Relaxed structures from a DFT study of the aqueous cleavage of the Si-C bond of Si(OH)F2-CH3 (a cluster model of a low-k organosilicate) by F⁻; 3 further explicit waters

They can include metastable forms and fragments. Learned potentials proposed many of the starting structures.

The reactants' complex (1 C, 3 F, 10 H, 4 O and 1 Si atoms, charge -1, singlet), relaxed in B3LYP-D4 in a continuum of water:
19
pbc="F F F"
O -1.065 1.26 0.081
Si -1.33 0.104 -0.99
F 0.079 -0.502 -1.532
F -1.993 -1.193 -0.281
C -2.351 0.631 -2.412
F 0.18 0.982 2.172
O 2.64 0.856 1.31
O 2.197 -1.63 0.192
O 0.276 -1.691 2.338
H 0.927 -1.844 1.622
H -1.864 1.463 -2.945
H -3.34 0.972 -2.066
H -2.495 -0.202 -3.117
H 2.767 1.565 0.662
H 2.437 -0.733 0.532
H 1.578 -1.445 -0.532
H 1.711 0.976 1.651
H -0.543 1.137 0.97
H 0.188 -0.707 2.344

The products' complex (1 C, 3 F, 10 H, 4 O and 1 Si atoms, charge -1, singlet), relaxed in B3LYP-D4 in a continuum of water:
19
pbc="F F F"
O 0.953 0.942 0.999
Si 0.931 1.618 -0.536
F 2.369 0.804 -0.891
F -0.506 2.481 -0.173
C -2.253 -0.491 0.871
F 1.692 3.054 -0.788
O 0.196 0.859 -1.837
O 1.284 -1.802 1.076
O 0.399 -1.967 -1.611
H 0.188 1.185 1.542
H -3.287 -0.838 1.011
H -2.026 0.298 1.602
H -2.132 -0.089 -0.145
H -1.559 -1.331 1.014
H -0.736 1.099 -1.946
H 1.219 -0.818 1.105
H 2.23 -1.992 1.167
H 0.723 -2.01 -0.685
H 0.313 -1.004 -1.775

A reactant or product on its own (1 C, 2 F, 4 H, 1 O and 1 Si atoms, singlet), relaxed in B3LYP-D4 in a continuum of water:
9
pbc="F F F"
C -0.295 -0.477 1.139
Si 0.006 0.411 -0.424
O 0.866 -0.481 -1.469
F 0.76 1.815 -0.174
F -1.375 0.869 -1.122
H -0.881 0.151 1.828
H 0.661 -0.735 1.622
H -0.852 -1.408 0.948
H 1.111 -0.146 -2.347
